Relaxed structures from a DFT study of a Si dangling bond (backed by two Si and one O) near the interface of HfSiO4 on Si(001)

They can include metastable forms and reference structures, such as a clean host or a free molecule. Learned potentials proposed many of the starting structures, and made any amorphous part.

A reaction's end (H4Hf19O88Si123), relaxed in r2SCAN:
234
Lattice="10.8885 0 0 0 10.8885 0 -1.2979 0.0441 32.6726" pbc="T T T"
O 1.155 3.943 0.02
O 3.569 6.797 0.078
O 9.225 1.439 0.164
Si 2.352 2.786 0.332
Si 0.238 5.226 0.434
Si 4.769 5.709 0.448
Si 5.605 10.235 0.437
Si 10.109 0.149 0.536
Si 8.07 2.521 0.648
Si 7.348 8.578 0.605
Si 2.542 7.919 0.73
H 0.311 0.583 1.581
Si 9.321 4.195 1.723
Si 6.457 1.229 1.757
Si 3.741 4.035 1.823
Si 6.395 6.819 1.807
Si 3.838 9.526 1.858
Si 9.083 9.466 1.891
Si 1.365 1.7 2.134
Si 1.097 6.709 2.053
Si 5.165 2.689 3.123
Si 7.878 5.484 3.091
Si 10.564 8.162 3.213
Si 2.52 0.018 3.26
Si 7.836 0.023 3.269
Si 10.583 2.863 3.273
Si 2.511 5.395 3.347
Si 5.113 8.142 3.285
Si 6.547 4.076 4.481
Si 1.076 9.546 4.549
Si 3.849 1.391 4.61
Si 9.237 1.414 4.574
Si 9.187 6.816 4.564
Si 6.495 9.524 4.622
Si 1.081 4.114 4.683
Si 3.803 6.808 4.679
Si 10.612 0.034 5.912
Si 7.878 2.76 5.929
Si 5.21 5.425 5.931
Si 5.167 0.02 5.984
Si 2.445 2.713 5.979
Si 10.576 5.493 5.963
Si 2.417 8.198 5.965
Si 7.864 8.166 5.965
Si 1.076 1.357 7.332
Si 6.537 1.395 7.308
Si 3.822 4.095 7.299
Si 9.234 4.108 7.321
Si 1.054 6.844 7.317
Si 6.525 6.794 7.339
Si 3.784 9.553 7.336
Si 9.252 9.553 7.278
Si 7.892 0.015 8.646
Si 2.443 5.47 8.635
Si 2.431 0.014 8.713
Si -0.287 2.74 8.678
Si 5.175 2.748 8.665
Si 7.889 5.452 8.711
Si -0.292 8.205 8.667
Si 5.149 8.173 8.685
Si 3.826 1.398 10.027
Si 9.221 1.371 10.028
Si 1.104 4.113 10.014
Si 3.771 6.814 10.042
Si 9.252 6.847 10.04
Si 6.541 9.546 10.027
Si 6.51 4.091 10.065
Si 1.064 9.527 10.059
Si 5.185 0.034 11.38
Si 7.85 2.699 11.417
Si 2.494 2.78 11.378
Si -0.253 5.487 11.366
Si 5.14 5.469 11.406
Si 2.421 8.165 11.43
Si 7.886 8.187 11.417
Si -0.315 10.894 11.379
Si 1.106 1.38 12.63
Si 9.247 4.115 12.66
Si 3.831 9.556 12.717
Si 6.487 1.353 12.844
Si 3.829 4.12 12.825
Si 1.068 6.803 12.822
Si 6.494 6.83 12.764
Si 9.23 9.556 12.798
Si -0.229 2.756 13.927
Si 2.442 0.041 14.004
Si 7.854 5.4 14.042
Si 5.168 8.246 14.141
Si 5.152 2.744 14.239
Si 2.468 5.474 14.203
Si -0.322 8.173 14.165
Si 7.848 10.862 14.209
Si 9.317 1.449 15.291
Si 1.054 4.037 15.419
Si 9.086 6.823 15.434
Si 1.151 9.565 15.401
Si 3.667 1.38 15.507
Si 6.603 4.074 15.575
Si 3.855 6.872 15.55
Si 6.521 9.495 15.687
Si -0.131 0.195 16.606
Si -0.499 5.303 16.585
Si 5.623 5.875 16.715
Si 8.358 2.967 16.794
Si 2.735 8.528 16.825
Si 4.896 10.791 16.827
Si 2.011 2.445 16.888
Si 7.32 7.544 16.89
O 9.361 4.202 17.251
O 0.898 1.274 17.373
O 3.847 9.641 17.528
H 9.978 10.336 17.623
O 0.32 6.182 17.675
O 5.353 0.821 18.113
O 8.201 2.041 18.099
H 5.247 5.52 18.106
O 2.068 8.211 18.287
O 2.372 2.984 18.371
O 7.625 7.539 18.504
Hf 0.574 7.168 19.316
O 3.143 0.645 19.621
Si 4.776 1.002 19.609
O -0.32 0.453 19.839
O 9.905 8.566 19.775
Hf 3.187 9.418 19.894
Hf 8.831 1.724 19.956
Hf 1.509 2.1 19.981
O 9.803 5.888 20.009
O -0.123 3.264 20.148
O 4.147 7.734 20.094
O 5.083 2.449 20.234
O 7.502 0.389 20.303
O 4.327 5.048 20.255
O 1.937 6.252 20.326
O 1.262 9.217 20.346
O 8.314 3.639 20.447
Hf 8.233 7.293 20.37
Si -0.238 9.845 20.511
O 5.194 10.539 20.475
Si 9.704 4.391 20.722
Si 3.508 6.371 20.739
Si 4.234 3.621 21.012
O 2.693 3.171 21.095
O 7.591 8.991 21.277
Si 6.614 10.366 21.445
O 7.037 6.227 21.66
O 1.38 0.951 21.889
O 9.329 1.663 22.106
O 3.163 9.763 22.055
O -0.634 9.907 22.073
O 9.946 4.733 22.298
O 3.612 6.572 22.32
O 9.286 7.363 22.351
O 4.895 3.882 22.505
O 5.73 9.249 22.611
Si 2.66 0.298 22.717
O 6.908 0.576 22.655
O 3.829 1.355 22.922
Si 8.016 1.674 23.122
Si 9.652 6.037 23.225
Hf 7.339 8.008 23.202
Hf -0.188 0.399 23.317
Hf 6.545 5.042 23.333
Hf 4.124 8.195 23.326
O 7.338 3.118 23.368
O 5.729 6.969 23.905
O 2.074 7.996 24.023
O 8.241 5.905 24.06
O 1.846 10.903 24.105
Hf 4.563 2.685 24.204
O 0.036 6.185 24.185
O 8.901 1.002 24.353
O 7.836 9.147 24.665
Si 1.336 6.82 24.883
O 5.677 1.314 25.018
O -0.238 10.026 24.959
O 5.617 4.384 25.171
O 2.433 5.664 25.213
O 3.971 9.212 25.164
O 3.002 3.114 25.336
Hf 1.741 9.434 25.726
Hf 8.859 10.329 25.8
Si 2.524 4.393 26.213
O 0.959 7.681 26.203
Si 5.91 1.103 26.581
Si 4.531 9.268 26.688
O 7.448 0.691 26.922
O 1.068 4.28 26.946
O -1.051 1.181 26.954
O 5.653 8.162 27.063
O 5.067 10.729 27.078
Hf 5.708 4.426 27.218
O 1.206 10.629 27.223
O 5.621 2.497 27.309
O 3.591 4.622 27.443
O 8.977 9.178 27.406
O 3.161 9.103 27.521
O 7.627 4.719 27.743
Si 0.212 0.778 27.825
O 1.136 2.014 28.405
Si 5.799 7.657 28.625
Hf 8.41 1.104 28.681
O 5.188 6.15 28.654
Hf 0.603 4.09 28.793
O 9.567 3.205 28.89
Si 8.473 8.897 28.907
Si 8.647 4.599 28.993
O 7.383 7.685 29.003
O 3.56 0.854 29.054
O -0.921 5.609 29.069
O -0.588 0.303 29.188
O 5.258 3.814 29.544
O 7.839 10.272 29.47
Si 2.329 1.698 29.577
O 4.905 8.582 29.582
Hf 3.681 5.05 29.706
O 1.617 5.715 29.651
Hf 3.34 9.787 29.653
O 7.176 2.072 29.801
O -1.082 8.512 29.816
O 2.43 3.313 29.868
O 1.605 8.766 29.913
O 7.727 4.551 30.339
Si 6.548 3.403 30.433
Hf 0.171 7.014 30.4
O 1.606 0.631 30.579
Hf 0.214 10.093 30.729
O 3.96 5.373 31.598
O 3.842 10.25 31.556
O -0.982 6.146 31.727
H 6.524 8.234 31.92
O 6.103 3.196 31.966
O -1.147 10.744 31.972
O 0.411 8.448 32.067

A reaction's end (H4Hf19O88Si123), relaxed in r2SCAN:
234
Lattice="10.8885 0 0 0 10.8885 0 -1.2979 0.0441 32.6726" pbc="T T T"
O 1.145 3.912 0.032
O 9.246 1.428 0.149
O 3.602 6.788 0.123
Si 5.008 5.99 0.29
Si 2.302 2.723 0.367
Si 0.246 5.213 0.43
Si 5.628 10.244 0.441
Si 8.106 2.507 0.628
Si 7.467 8.689 0.62
Si 10.379 0.371 0.705
Si 2.551 7.923 0.743
H 4.595 4.646 1.035
Si 9.329 4.183 1.726
Si 6.477 1.233 1.757
Si 6.511 6.936 1.833
Si 3.844 9.534 1.856
Si 9.213 9.59 1.894
Si 1.105 1.473 1.996
Si 1.088 6.712 2.045
Si 3.51 3.771 2.054
Si 7.887 5.466 3.093
Si 5.171 2.607 3.195
Si 10.553 8.16 3.222
Si 2.446 10.887 3.212
Si 7.854 0.026 3.279
Si 10.589 2.835 3.266
Si 5.116 8.162 3.291
Si 2.479 5.422 3.384
Si 6.533 4.074 4.491
Si 3.788 1.324 4.617
Si 9.226 1.428 4.591
Si 9.184 6.805 4.57
Si 1.076 9.518 4.56
Si 6.502 9.532 4.63
Si 1.058 4.087 4.691
Si 3.82 6.81 4.69
Si 10.605 0.025 5.91
Si 7.865 2.759 5.945
Si 5.206 5.415 5.947
Si 2.432 2.695 5.985
Si 10.562 5.475 5.971
Si 2.417 8.184 5.978
Si 7.859 8.158 5.968
Si 5.14 10.879 5.994
Si 1.063 1.343 7.339
Si 6.511 1.386 7.306
Si 3.81 4.08 7.303
Si 9.221 4.1 7.337
Si 1.046 6.827 7.32
Si 6.522 6.788 7.349
Si 9.246 9.546 7.279
Si 3.776 9.53 7.359
Si 2.432 5.455 8.641
Si 7.877 10.895 8.641
Si -0.298 2.727 8.686
Si 5.163 2.738 8.673
Si 7.881 5.447 8.723
Si -0.299 8.196 8.667
Si 5.144 8.157 8.701
Si 2.421 10.892 8.72
Si 3.815 1.388 10.035
Si 9.206 1.359 10.03
Si 1.094 4.101 10.021
Si 3.761 6.798 10.05
Si 9.246 6.842 10.046
Si 6.534 9.538 10.033
Si 6.5 4.082 10.07
Si 1.054 9.516 10.063
Si 5.177 0.025 11.385
Si 7.841 2.69 11.421
Si 2.484 2.77 11.385
Si -0.261 5.479 11.371
Si 5.132 5.458 11.413
Si 2.412 8.155 11.433
Si 7.88 8.181 11.422
Si -0.326 10.884 11.381
Si 1.095 1.37 12.633
Si 9.239 4.106 12.663
Si 3.822 9.547 12.72
Si 6.479 1.345 12.848
Si 3.82 4.11 12.831
Si 1.061 6.795 12.827
Si 6.487 6.822 12.767
Si 9.223 9.549 12.804
Si -0.237 2.749 13.93
Si 2.433 0.033 14.005
Si 7.847 5.393 14.044
Si 5.161 8.238 14.142
Si 5.146 2.737 14.243
Si 2.461 5.467 14.207
Si -0.328 8.166 14.168
Si 7.842 10.857 14.213
Si 9.31 1.443 15.297
Si 1.046 4.03 15.421
Si 9.081 6.816 15.435
Si 1.144 9.559 15.405
Si 3.659 1.372 15.507
Si 6.596 4.068 15.578
Si 3.85 6.865 15.553
Si 6.514 9.489 15.686
Si -0.136 0.19 16.611
Si -0.504 5.298 16.588
Si 5.618 5.87 16.718
Si 8.352 2.964 16.797
Si 2.731 8.523 16.825
Si 4.891 10.785 16.825
Si 2.006 2.44 16.888
Si 7.315 7.541 16.888
O 9.355 4.199 17.254
O 0.893 1.269 17.377
O 3.843 9.636 17.529
H 9.975 10.332 17.63
O 0.318 6.178 17.676
O 5.352 0.816 18.109
O 8.197 2.04 18.103
H 5.246 5.516 18.109
O 2.066 8.208 18.288
O 2.369 2.981 18.37
O 7.622 7.542 18.501
Hf 0.572 7.168 19.314
O 3.143 0.644 19.618
Si 4.775 1.001 19.604
O -0.319 0.457 19.841
O 9.905 8.57 19.773
Hf 3.186 9.418 19.891
Hf 8.831 1.728 19.959
Hf 1.506 2.098 19.979
O 9.8 5.891 20.007
O -0.123 3.267 20.147
O 4.146 7.735 20.094
O 5.082 2.451 20.221
O 4.32 5.051 20.246
O 7.502 0.393 20.303
O 1.933 6.256 20.331
O 1.263 9.22 20.346
Hf 8.234 7.3 20.365
O 8.314 3.642 20.451
Si -0.237 9.848 20.512
O 5.194 10.542 20.474
Si 9.705 4.394 20.721
Si 3.505 6.373 20.738
Si 4.232 3.622 21
O 2.693 3.169 21.092
O 7.592 8.997 21.276
Si 6.614 10.371 21.445
O 7.037 6.233 21.649
O 1.382 0.951 21.889
O 9.333 1.664 22.108
O 3.163 9.762 22.053
O -0.632 9.909 22.075
O 9.951 4.739 22.296
O 3.615 6.571 22.319
O 9.287 7.368 22.347
O 4.899 3.883 22.489
O 5.732 9.255 22.612
Si 2.661 0.296 22.716
O 6.912 0.579 22.655
O 3.835 1.349 22.92
Si 8.019 1.678 23.124
Si 9.653 6.043 23.222
Hf 7.343 8.015 23.202
Hf -0.186 0.401 23.319
Hf 6.55 5.048 23.309
Hf 4.126 8.198 23.323
O 7.343 3.125 23.357
O 5.733 6.974 23.899
O 2.075 7.999 24.022
O 8.24 5.91 24.053
O 1.848 10.906 24.105
Hf 4.574 2.687 24.185
O 0.033 6.194 24.187
O 8.903 1.008 24.358
O 7.844 9.152 24.666
Si 1.338 6.824 24.881
O 5.711 1.34 25.005
O -0.235 10.03 24.962
O 5.624 4.397 25.147
O 2.43 5.662 25.202
O 3.97 9.224 25.155
O 3.014 3.113 25.321
Hf 1.743 9.439 25.73
Hf 8.863 10.333 25.807
Si 2.527 4.388 26.196
O 0.967 7.681 26.206
Si 5.921 1.125 26.572
Si 4.533 9.301 26.677
O 7.446 0.685 26.929
O 1.08 4.269 26.943
O -1.049 1.179 26.968
O 5.684 8.224 27.051
O 5.035 10.776 27.051
Hf 5.741 4.447 27.178
O 1.201 10.624 27.235
O 5.641 2.521 27.298
O 3.603 4.624 27.42
O 8.989 9.184 27.414
O 3.169 9.111 27.514
O 7.652 4.724 27.718
Si 0.213 0.776 27.843
O 1.143 2.013 28.416
O 5.209 6.163 28.565
Si 5.811 7.676 28.598
Hf 8.409 1.107 28.69
Hf 0.61 4.088 28.791
O 9.575 3.211 28.892
Si 8.477 8.904 28.912
Si 8.659 4.607 28.981
O 7.389 7.69 28.996
O 3.574 0.857 29.065
O -0.91 5.616 29.052
O -0.589 0.312 29.208
O 5.26 3.837 29.541
O 7.836 10.276 29.472
Si 2.343 1.703 29.587
Hf 3.695 5.076 29.612
O 1.631 5.72 29.633
O 4.897 8.563 29.571
Hf 3.339 9.786 29.659
O 7.172 2.091 29.787
O -1.086 8.52 29.832
O 2.449 3.326 29.865
O 1.611 8.763 29.913
O 7.729 4.57 30.32
Si 6.552 3.421 30.428
Hf 0.18 7.024 30.383
O 1.621 0.631 30.583
Hf 0.206 10.104 30.757
O 4.102 5.616 31.456
O 3.857 10.23 31.563
O -0.945 6.121 31.716
H 6.578 8.28 31.935
O 6.116 3.21 31.963
O 0.438 8.418 32.06
O -1.05 10.772 32.055

A reaction's end (H4Hf19O88Si123), relaxed in r2SCAN:
234
Lattice="10.8885 0 0 0 10.8885 0 -1.2979 0.0441 32.6726" pbc="T T T"
O 1.178 3.919 0.044
O 3.585 6.891 -0.002
O 9.251 1.437 0.149
Si 2.331 2.686 0.328
Si 0.259 5.207 0.433
Si 4.782 5.814 0.382
Si 5.625 10.208 0.439
Si 8.12 2.517 0.628
Si 7.439 8.622 0.623
Si 10.38 0.37 0.69
Si 2.529 7.953 0.709
Si 6.527 1.187 1.742
Si 3.576 4.188 1.679
Si 9.338 4.191 1.729
Si 6.425 6.854 1.787
Si 3.836 9.533 1.853
Si 9.211 9.563 1.856
Si 1.106 1.483 1.969
Si 1.105 6.719 2.045
H 4.961 3.705 2.273
Si 7.886 5.484 3.076
Si 2.436 0.007 3.185
Si 10.562 8.168 3.209
Si 5.361 2.508 3.303
Si 10.603 2.837 3.256
Si 5.123 8.151 3.272
Si 7.893 10.889 3.282
Si 2.499 5.432 3.384
Si 6.615 4.094 4.546
Si 3.751 1.358 4.586
Si 9.253 1.426 4.587
Si 9.189 6.817 4.557
Si 1.087 9.522 4.553
Si 6.506 9.528 4.611
Si 1.07 4.1 4.673
Si 3.835 6.821 4.688
Si 10.625 0.026 5.91
Si 5.154 0.021 5.955
Si 2.433 2.726 5.989
Si 7.916 2.747 5.977
Si 5.218 5.426 5.952
Si 10.577 5.489 5.955
Si 2.43 8.192 5.975
Si 7.866 8.166 5.963
Si 1.078 1.351 7.337
Si 6.521 1.391 7.305
Si 3.825 4.092 7.307
Si 9.257 4.117 7.346
Si 1.056 6.837 7.314
Si 6.537 6.798 7.349
Si 3.79 9.555 7.338
Si 9.256 9.553 7.275
Si 7.886 0.011 8.64
Si 2.442 5.467 8.639
Si 2.437 0.014 8.717
Si -0.275 2.735 8.691
Si 5.175 2.745 8.673
Si 7.897 5.455 8.724
Si -0.289 8.203 8.664
Si 5.156 8.177 8.689
Si 3.828 1.396 10.035
Si 9.217 1.368 10.026
Si 1.112 4.111 10.025
Si 3.772 6.815 10.041
Si 9.259 6.85 10.047
Si 6.546 9.544 10.033
Si 6.513 4.091 10.069
Si 1.065 9.525 10.057
Si 5.188 0.032 11.384
Si 7.852 2.697 11.42
Si 2.499 2.778 11.387
Si -0.249 5.486 11.371
Si 5.141 5.47 11.407
Si 2.421 8.164 11.431
Si 7.89 8.187 11.422
Si -0.316 10.892 11.377
Si 1.105 1.378 12.63
Si 9.249 4.114 12.662
Si 3.832 9.555 12.72
Si 6.49 1.352 12.847
Si 3.833 4.121 12.83
Si 1.071 6.803 12.826
Si 6.495 6.829 12.766
Si 9.233 9.556 12.802
Si -0.228 2.755 13.929
Si 2.442 0.04 14.004
Si 7.855 5.399 14.043
Si 5.169 8.244 14.143
Si 5.155 2.744 14.242
Si 2.47 5.474 14.207
Si -0.32 8.172 14.167
Si 7.85 10.862 14.212
Si 9.318 1.449 15.293
Si 1.055 4.036 15.42
Si 9.087 6.822 15.434
Si 1.152 9.564 15.403
Si 3.667 1.38 15.507
Si 6.605 4.074 15.578
Si 3.856 6.871 15.554
Si 6.522 9.495 15.688
Si -0.13 0.194 16.607
Si -0.498 5.303 16.587
Si 5.624 5.874 16.717
Si 8.36 2.966 16.796
Si 2.735 8.528 16.827
Si 4.896 10.79 16.826
Si 2.011 2.444 16.89
Si 7.321 7.544 16.89
O 9.363 4.202 17.252
O 0.898 1.272 17.372
O 3.848 9.64 17.525
H 9.979 10.334 17.622
O 0.322 6.184 17.674
O 5.352 0.821 18.111
O 8.202 2.038 18.098
H 5.252 5.517 18.107
O 2.065 8.214 18.287
O 2.371 2.984 18.372
O 7.625 7.54 18.503
Hf 0.572 7.171 19.316
O 3.141 0.645 19.617
Si 4.773 1.002 19.607
O -0.322 0.454 19.837
O 9.902 8.568 19.773
Hf 3.185 9.42 19.902
Hf 8.829 1.723 19.958
Hf 1.506 2.1 19.984
O 9.801 5.889 20.006
O -0.124 3.266 20.147
O 4.145 7.735 20.088
O 5.08 2.45 20.228
O 4.323 5.049 20.249
O 7.498 0.39 20.301
O 1.935 6.255 20.326
O 1.259 9.217 20.347
O 8.312 3.64 20.442
Hf 8.231 7.294 20.371
Si -0.241 9.846 20.511
O 5.189 10.54 20.474
Si 9.702 4.392 20.719
Si 3.507 6.373 20.736
Si 4.232 3.622 21.007
O 2.691 3.172 21.094
O 7.587 8.993 21.276
Si 6.61 10.368 21.445
O 7.033 6.228 21.655
O 1.377 0.951 21.888
O 9.326 1.664 22.103
O 3.159 9.763 22.056
O -0.638 9.909 22.073
O 9.943 4.734 22.295
O 3.613 6.575 22.316
O 9.284 7.365 22.347
O 4.894 3.884 22.498
O 5.725 9.251 22.611
Si 2.656 0.299 22.719
O 6.905 0.579 22.653
O 3.827 1.355 22.919
Si 8.014 1.676 23.121
Si 9.649 6.039 23.223
Hf 7.336 8.01 23.202
Hf -0.192 0.399 23.319
Hf 6.543 5.043 23.328
Hf 4.121 8.195 23.331
O 7.34 3.123 23.361
O 5.727 6.971 23.904
O 2.068 7.996 24.02
O 8.237 5.909 24.057
O 1.842 10.906 24.107
Hf 4.558 2.689 24.197
O 0.032 6.186 24.183
O 8.898 1.003 24.351
O 7.832 9.152 24.66
Si 1.334 6.82 24.88
O 5.683 1.327 25.007
O -0.243 10.024 24.956
O 5.614 4.389 25.161
O 2.429 5.661 25.206
O 3.959 9.213 25.165
O 2.996 3.111 25.328
Hf 1.734 9.434 25.731
Hf 8.855 10.329 25.802
Si 2.518 4.39 26.206
O 0.958 7.677 26.203
Si 5.908 1.111 26.571
Si 4.52 9.281 26.69
O 7.441 0.687 26.915
O -1.059 1.18 26.95
O 1.064 4.276 26.941
O 5.648 8.181 27.064
O 5.05 10.746 27.059
Hf 5.713 4.435 27.207
O 1.179 10.609 27.236
O 5.628 2.506 27.301
O 3.589 4.618 27.433
O 8.967 9.17 27.401
O 3.15 9.115 27.523
O 7.628 4.726 27.735
Si 0.198 0.777 27.828
O 1.136 2.008 28.396
O 5.181 6.152 28.627
Si 5.784 7.664 28.622
Hf 8.395 1.108 28.68
Hf 0.599 4.085 28.789
O 9.562 3.209 28.885
Si 8.46 8.894 28.902
O 3.577 0.852 29.048
Si 8.648 4.606 28.987
O 7.367 7.686 29.003
O -0.92 5.614 29.06
O -0.609 0.321 29.192
O 5.257 3.822 29.543
O 7.827 10.273 29.459
Si 2.337 1.689 29.563
O 1.617 5.709 29.638
O 4.879 8.573 29.582
Hf 3.676 5.05 29.675
Hf 3.315 9.789 29.666
O 7.168 2.08 29.797
O -1.098 8.51 29.814
O 2.433 3.307 29.857
O 1.597 8.735 29.937
O 7.726 4.559 30.332
Si 6.547 3.411 30.433
Hf 0.182 7.022 30.389
O 1.625 0.582 30.532
Hf 0.174 10.095 30.732
O 3.979 5.422 31.561
O 3.859 10.245 31.565
O -0.946 6.117 31.724
H 6.557 8.262 31.924
O 6.112 3.203 31.97
O -1.058 10.814 32.022
O 0.355 8.457 32.073

A reaction's end (H4Hf19O88Si123), relaxed in r2SCAN:
234
Lattice="10.8885 0 0 0 10.8885 0 -1.2979 0.0441 32.6726" pbc="T T T"
O 9.247 1.432 0.137
O 1.207 3.94 0.061
O 3.593 6.817 0.068
Si 4.828 5.775 0.431
Si 5.629 10.248 0.44
Si 0.253 5.227 0.451
Si 8.105 2.504 0.628
Si 7.435 8.652 0.617
Si 10.352 0.35 0.684
Si 2.282 2.886 0.743
Si 2.552 7.928 0.72
Si 9.329 4.185 1.727
Si 6.482 1.241 1.76
Si 6.453 6.876 1.788
Si 3.844 9.533 1.848
Si 3.847 4.153 1.898
Si 9.191 9.572 1.876
Si 1.043 1.416 2.04
Si 1.105 6.729 2.055
Si 5.192 2.687 3.146
Si 7.889 5.491 3.083
Si 10.559 8.175 3.217
Si 2.468 10.888 3.225
Si 7.857 0.027 3.274
Si 10.58 2.848 3.285
Si 5.126 8.153 3.275
Si 2.507 5.43 3.38
Si 6.564 4.089 4.494
Si 3.807 1.387 4.572
Si 9.225 1.427 4.597
Si 9.192 6.82 4.561
Si 1.081 9.527 4.565
Si 6.501 9.535 4.616
Si 1.081 4.104 4.681
Si 3.823 6.829 4.692
Si 10.613 0.034 5.913
Si 5.217 5.43 5.939
Si 5.146 0.026 5.956
Si 2.444 2.711 5.978
Si 7.877 2.771 5.95
Si 10.576 5.491 5.957
Si 2.424 8.198 5.982
Si 7.863 8.17 5.961
Si 1.074 1.357 7.334
Si 6.517 1.395 7.298
Si 3.822 4.095 7.296
Si 9.239 4.116 7.331
Si 1.052 6.838 7.318
Si 6.53 6.801 7.344
Si 3.789 9.561 7.339
Si 9.251 9.554 7.277
Si 7.882 0.017 8.637
Si 2.442 5.467 8.636
Si 2.431 0.017 8.714
Si -0.287 2.74 8.682
Si 5.171 2.749 8.666
Si 7.891 5.458 8.717
Si -0.294 8.205 8.665
Si 5.151 8.178 8.687
Si 3.824 1.4 10.031
Si 9.213 1.371 10.024
Si 1.104 4.113 10.018
Si 3.769 6.816 10.04
Si 9.252 6.852 10.044
Si 6.541 9.549 10.03
Si 6.508 4.093 10.064
Si 1.062 9.527 10.057
Si 5.183 0.036 11.381
Si 7.847 2.7 11.417
Si 2.492 2.781 11.382
Si -0.254 5.488 11.368
Si 5.139 5.471 11.405
Si 2.419 8.166 11.429
Si 7.885 8.19 11.419
Si -0.32 10.895 11.376
Si 1.101 1.379 12.629
Si 9.245 4.116 12.66
Si 3.829 9.557 12.717
Si 6.486 1.355 12.845
Si 3.828 4.122 12.826
Si 1.067 6.805 12.824
Si 6.492 6.832 12.764
Si 9.229 9.558 12.8
Si -0.231 2.757 13.927
Si 2.439 0.042 14.003
Si 7.852 5.401 14.042
Si 5.166 8.246 14.141
Si 5.151 2.746 14.24
Si 2.466 5.476 14.204
Si -0.323 8.174 14.165
Si 7.847 10.865 14.21
Si 9.316 1.451 15.293
Si 1.052 4.037 15.418
Si 9.085 6.823 15.433
Si 1.149 9.566 15.402
Si 3.664 1.38 15.506
Si 6.601 4.075 15.576
Si 3.854 6.873 15.551
Si 6.519 9.496 15.687
Si -0.132 0.196 16.607
Si -0.501 5.303 16.585
Si 5.622 5.876 16.715
Si 8.357 2.968 16.795
Si 2.733 8.528 16.824
Si 4.894 10.791 16.826
Si 2.01 2.446 16.888
Si 7.319 7.545 16.89
O 9.36 4.204 17.252
O 0.896 1.275 17.375
O 3.846 9.641 17.527
H 9.977 10.338 17.623
O 0.32 6.183 17.675
O 5.352 0.821 18.112
O 8.199 2.043 18.1
H 5.247 5.52 18.106
O 2.067 8.212 18.287
O 2.373 2.985 18.371
O 7.624 7.539 18.504
Hf 0.573 7.168 19.315
O 3.142 0.644 19.62
Si 4.775 1.001 19.608
O -0.322 0.453 19.839
O 9.903 8.566 19.774
Hf 3.186 9.417 19.893
Hf 8.829 1.724 19.957
Hf 1.508 2.099 19.979
O 9.802 5.887 20.009
O -0.125 3.263 20.147
O 4.146 7.734 20.09
O 5.082 2.448 20.232
O 7.501 0.388 20.302
O 4.325 5.047 20.252
O 1.936 6.253 20.326
O 1.261 9.217 20.345
O 8.312 3.639 20.449
Hf 8.232 7.292 20.369
Si -0.239 9.845 20.51
O 5.192 10.538 20.474
Si 9.703 4.39 20.722
Si 3.508 6.371 20.736
Si 4.232 3.62 21.009
O 2.692 3.17 21.093
O 7.589 8.99 21.276
Si 6.612 10.365 21.443
O 7.035 6.226 21.659
O 1.378 0.95 21.888
O 9.326 1.663 22.107
O 3.161 9.761 22.054
O -0.636 9.906 22.073
O 9.948 4.732 22.297
O 3.614 6.572 22.317
O 9.286 7.362 22.351
O 4.893 3.882 22.502
O 5.728 9.247 22.61
Si 2.659 0.296 22.715
O 6.906 0.573 22.655
O 3.828 1.353 22.919
Si 8.013 1.671 23.123
Si 9.651 6.036 23.225
Hf 7.337 8.006 23.2
Hf -0.19 0.398 23.316
Hf 6.543 5.042 23.329
Hf 4.123 8.193 23.327
O 7.331 3.114 23.37
O 5.728 6.967 23.905
O 2.072 7.995 24.021
O 8.24 5.901 24.058
O 1.845 10.902 24.104
Hf 4.566 2.681 24.199
O 0.036 6.183 24.185
O 8.898 0.998 24.353
O 7.833 9.143 24.665
Si 1.337 6.819 24.882
O 5.672 1.305 25.017
O -0.24 10.023 24.956
O 5.614 4.383 25.168
O 2.437 5.665 25.211
O 3.968 9.211 25.166
O 3.004 3.112 25.329
Hf 1.74 9.432 25.725
Hf 8.858 10.324 25.799
Si 2.522 4.389 26.206
O 0.959 7.679 26.203
Si 5.907 1.098 26.58
Si 4.527 9.267 26.691
O 7.443 0.683 26.92
O 1.063 4.277 26.932
O -1.056 1.178 26.95
O 5.654 8.163 27.063
O 5.06 10.729 27.084
Hf 5.707 4.422 27.211
O 1.204 10.63 27.219
O 5.618 2.494 27.304
O 3.583 4.611 27.445
O 8.979 9.173 27.405
O 3.159 9.098 27.525
O 7.625 4.715 27.733
Si 0.208 0.778 27.819
O 1.132 2.017 28.395
O 5.187 6.143 28.643
Si 5.801 7.65 28.621
Hf 8.406 1.099 28.679
Hf 0.599 4.096 28.78
O 9.568 3.208 28.887
Si 8.473 8.892 28.905
Si 8.646 4.601 28.985
O 7.385 7.678 28.998
O 3.539 0.846 29.059
O -0.923 5.612 29.056
O -0.589 0.303 29.184
O 5.25 3.808 29.544
O 7.84 10.267 29.467
Si 2.312 1.697 29.576
O 1.62 5.718 29.638
O 4.908 8.568 29.587
Hf 3.679 5.046 29.697
Hf 3.349 9.778 29.662
O 7.173 2.076 29.784
O -1.085 8.51 29.82
O 2.409 3.31 29.893
O 1.617 8.774 29.924
O 7.723 4.554 30.328
Si 6.548 3.402 30.428
Hf 0.178 7.018 30.395
O 1.578 0.67 30.606
Hf 0.197 10.102 30.739
O 3.979 5.389 31.586
O 3.85 10.263 31.561
O -0.949 6.1 31.719
H 6.562 8.292 31.921
O 6.113 3.195 31.963
O -1.041 10.794 32.043
O 0.403 8.427 32.057
H 1.689 2.224 32.326
